Relaxed structures from a DFT study of the Σ3 (110) twist grain boundary in fcc Cu

They can include metastable forms and reference structures, such as a clean host or a free molecule. Learned potentials proposed many of the starting structures, and made any amorphous part.

One form of the boundary (Cu71), relaxed in r2SCAN:
71
Lattice="4.3793 0 0.0022 0 6.1932 -0.0029 -2.3177 3.1905 30.1442" pbc="T T T"
Cu 2.19 3.097 0
Cu 4.095 4.704 0.482
Cu 2.704 0.79 0.671
Cu 0.577 0.541 1.807
Cu 3.713 2.67 1.824
Cu 2.038 4.738 1.804
Cu 1.465 2.625 3.008
Cu 2.835 0.569 3.105
Cu -0.097 4.691 3.072
Cu 0.665 0.563 4.327
Cu 3.623 2.627 4.331
Cu 2.109 4.682 4.331
Cu 1.418 2.622 5.579
Cu -0.068 4.689 5.597
Cu 2.862 6.749 5.598
Cu 3.6 2.621 6.855
Cu 2.127 4.685 6.859
Cu 0.676 6.752 6.852
Cu 1.406 2.621 8.115
Cu -0.058 4.686 8.122
Cu 2.865 6.75 8.123
Cu 3.594 2.622 9.385
Cu 2.133 4.685 9.384
Cu 0.675 6.75 9.384
Cu 1.404 2.62 10.646
Cu -0.056 4.686 10.648
Cu 2.864 6.75 10.65
Cu -0.786 2.621 11.911
Cu 2.134 4.685 11.912
Cu 0.674 6.75 11.913
Cu 1.404 2.621 13.176
Cu -0.056 4.685 13.177
Cu 2.863 6.749 13.178
Cu -0.785 2.62 14.44
Cu 2.134 4.685 14.441
Cu 0.673 6.749 14.443
Cu 1.404 2.62 15.704
Cu -0.056 4.684 15.706
Cu 2.863 6.749 15.707
Cu -0.786 2.62 16.969
Cu 2.133 4.684 16.97
Cu 0.673 6.749 16.971
Cu 1.403 2.619 18.234
Cu -0.057 4.685 18.235
Cu 2.863 6.749 18.235
Cu -0.787 2.62 19.497
Cu 2.133 4.684 19.499
Cu 0.673 6.749 19.501
Cu 1.402 2.619 20.763
Cu -0.056 4.684 20.762
Cu -1.517 6.748 20.762
Cu -0.788 2.619 22.024
Cu 2.136 4.683 22.025
Cu 0.671 6.748 22.032
Cu 1.401 2.617 23.294
Cu -0.05 4.685 23.288
Cu -1.523 6.748 23.292
Cu -0.785 2.62 24.549
Cu 2.145 4.68 24.55
Cu 0.659 6.748 24.568
Cu -0.032 4.687 25.816
Cu -1.546 6.742 25.816
Cu 1.412 8.807 25.82
Cu -0.758 8.801 27.042
Cu 2.174 4.678 27.075
Cu 0.612 6.745 27.139
Cu 0.039 4.631 28.343
Cu -1.636 6.7 28.323
Cu 1.5 8.829 28.34
Cu -0.627 8.58 29.476
Cu -2.018 4.665 29.665

One form of the boundary (Cu61), relaxed in r2SCAN:
61
Lattice="4.3793 0 -0.0011 0 6.1932 -0.0024 -0.7087 -2.1015 26.0104" pbc="T T T"
Cu 1.094 -0.001 0.621
Cu 2.548 2.058 0.639
Cu 4.019 4.133 0.639
Cu 3.282 -0.003 1.933
Cu 0.345 2.067 1.876
Cu 1.84 4.12 1.876
Cu 1.091 -0.005 3.13
Cu 2.51 2.052 3.18
Cu 4.052 4.132 3.18
Cu 0.269 2.021 4.356
Cu 1.913 4.157 4.355
Cu 3.278 -0.006 4.565
Cu 1.087 -0.01 5.583
Cu 2.235 2.255 5.8
Cu -0.052 3.918 5.803
Cu -0.114 1.538 6.823
Cu 2.294 4.634 6.817
Cu 2.235 0.817 7.834
Cu -0.056 5.344 7.845
Cu 1.098 3.081 8.057
Cu 3.288 3.079 9.076
Cu 0.276 1.051 9.286
Cu 1.919 5.11 9.279
Cu 2.517 1.021 10.457
Cu 1.1 3.078 10.508
Cu 4.058 5.135 10.461
Cu 3.292 3.076 11.702
Cu 0.354 1.005 11.768
Cu 1.845 5.146 11.755
Cu 2.558 1.014 12.999
Cu 1.106 3.068 13.01
Cu 4.021 5.137 13.001
Cu 3.31 3.077 14.241
Cu 1.819 -1.064 14.254
Cu 0.372 1.005 14.308
Cu -0.394 -1.054 15.548
Cu 2.563 1.003 15.502
Cu 1.146 3.061 15.552
Cu 1.745 -1.028 16.731
Cu 3.387 3.031 16.724
Cu 0.376 1.002 16.933
Cu 2.565 1.001 17.952
Cu 3.719 -1.263 18.165
Cu 1.429 3.265 18.175
Cu 1.37 -0.553 19.193
Cu 3.778 2.543 19.187
Cu 3.715 0.164 20.206
Cu 1.429 1.826 20.21
Cu 2.576 4.091 20.426
Cu 0.386 4.087 21.445
Cu 1.751 -0.076 21.654
Cu 3.395 2.06 21.653
Cu -0.389 -0.05 22.829
Cu 1.154 2.03 22.83
Cu 2.572 4.087 22.879
Cu 1.823 -0.038 24.134
Cu 3.318 2.014 24.134
Cu 0.381 4.085 24.076
Cu -0.356 -0.051 25.371
Cu 1.116 2.023 25.371
Cu 2.57 4.083 25.388
